Relaxed surfaces of LiLaSb (P4/nmm)

Miller indices refer to the conventional cell with roughly a = 4.5 Å, c = 7.6 Å. A slab's termination, or an adsorbate's site, needn't be the most stable one. Unless it was free, the lattice is the bulk crystal's, which may come from another functional.

A (001) slab (4 La, 4 Li and 4 Sb atoms), relaxed in RPBE with the first 4 atoms held:
12
Lattice="4.5875 0 0 0 9.1743 0 0 0 21.5809" pbc="T T F"
Sb 3.441 3.44 9.571
Sb 3.441 8.028 9.571
La 1.147 1.147 10.421
La 1.147 5.734 10.421
Li 3.441 1.147 7.777
Li 1.147 3.44 7.778
Li 3.441 5.734 7.777
Li 1.147 8.028 7.778
La 3.441 3.44 13.193
La 3.441 8.028 13.193
Sb 1.147 1.147 13.608
Sb 1.147 5.734 13.608

A (001) slab (4 La, 4 Li and 4 Sb atoms), relaxed in RPBE with the first 4 atoms held:
12
Lattice="4.5875 0 0 0 9.1743 0 0 0 21.5809" pbc="T T F"
Sb 1.147 1.147 6.722
Sb 1.147 5.734 6.722
La 3.441 3.44 7.138
La 3.441 8.028 7.138
La 1.147 1.147 9.943
La 1.147 5.734 9.943
Sb 3.441 3.44 10.644
Sb 3.441 8.028 10.644
Li 3.441 1.147 12.547
Li 1.147 3.44 12.547
Li 3.441 5.734 12.547
Li 1.147 8.028 12.547

A (001) slab with C added as an adsorbate (1 C, 8 La, 8 Li and 8 Sb atoms), relaxed in RPBE with the first 16 atoms held:
25
Lattice="-9.175 0 0 -4.5875 -9.1743 0 0 0 21.5809" pbc="T T F"
Li -10.322 -8.028 6.527
Li -5.734 -8.028 6.527
Li -8.028 -5.734 6.528
Li -3.441 -5.734 6.528
Li -10.322 -3.44 6.527
Li -5.734 -3.44 6.527
Li -8.028 -1.147 6.528
Li -3.441 -1.147 6.528
Sb -10.322 -5.734 8.321
Sb -5.734 -5.734 8.321
Sb -5.734 -1.147 8.321
Sb -1.147 -1.147 8.321
La -12.616 -8.028 9.171
La -8.028 -8.028 9.171
La -8.028 -3.44 9.171
La -3.441 -3.44 9.171
C -8.777 -1.147 9.923
La -5.766 -1.147 11.902
La -0.873 -1.147 11.918
La -10.242 -5.721 12.095
La -5.654 -5.746 12.095
Sb -7.96 -8.051 12.299
Sb -3.372 -3.417 12.299
Sb -12.47 -7.924 12.54
Sb -7.882 -3.544 12.54

A (001) slab with C added as an adsorbate (1 C, 8 La, 8 Li and 8 Sb atoms), relaxed in RPBE with the first 8 atoms held:
25
Lattice="-9.175 0 0 -4.5875 -9.1743 0 0 0 21.5809" pbc="T T F"
Sb -12.616 -8.028 6.722
Sb -8.028 -8.028 6.722
Sb -8.028 -3.44 6.722
Sb -3.441 -3.44 6.722
La -10.322 -5.734 7.138
La -5.734 -5.734 7.138
La -5.734 -1.147 7.138
La -1.147 -1.147 7.138
La -3.441 -3.482 9.92
La -8.028 -3.403 9.92
La -8.028 -8.029 9.951
La -12.616 -8.03 10.231
Sb -10.24 -5.675 10.621
Sb -5.816 -5.675 10.621
Sb -5.652 -1.208 10.621
Sb -1.23 -1.208 10.621
C -12.616 -8.03 12.473
Li -8.028 -5.764 12.498
Li -10.32 -3.444 12.49
Li -5.736 -3.444 12.49
Li -3.441 -1.132 12.493
Li -10.557 -8.03 12.615
Li -5.499 -8.03 12.615
Li -3.441 -5.967 12.622
Li -8.028 -0.92 12.62

A (001) slab (8 La, 8 Li and 8 Sb atoms), relaxed in RPBE with the first 8 atoms held:
24
Lattice="-9.175 0 0 -4.5875 -9.1743 0 0 0 21.5809" pbc="T T F"
Sb -12.616 -8.028 6.722
Sb -8.028 -8.028 6.722
Sb -8.028 -3.44 6.722
Sb -3.441 -3.44 6.722
La -10.322 -5.734 7.138
La -5.734 -5.734 7.138
La -5.734 -1.147 7.138
La -1.147 -1.147 7.138
La -12.616 -8.028 9.944
La -8.028 -8.028 9.944
La -8.028 -3.439 9.945
La -3.441 -3.442 9.945
Sb -10.322 -5.734 10.646
Sb -5.735 -5.734 10.646
Sb -5.734 -1.147 10.646
Sb -1.147 -1.147 10.646
Li -10.323 -8.028 12.555
Li -5.733 -8.028 12.555
Li -8.028 -5.734 12.551
Li -3.441 -5.726 12.554
Li -10.324 -3.44 12.554
Li -5.732 -3.44 12.554
Li -8.028 -1.154 12.553
Li -3.441 -1.147 12.551
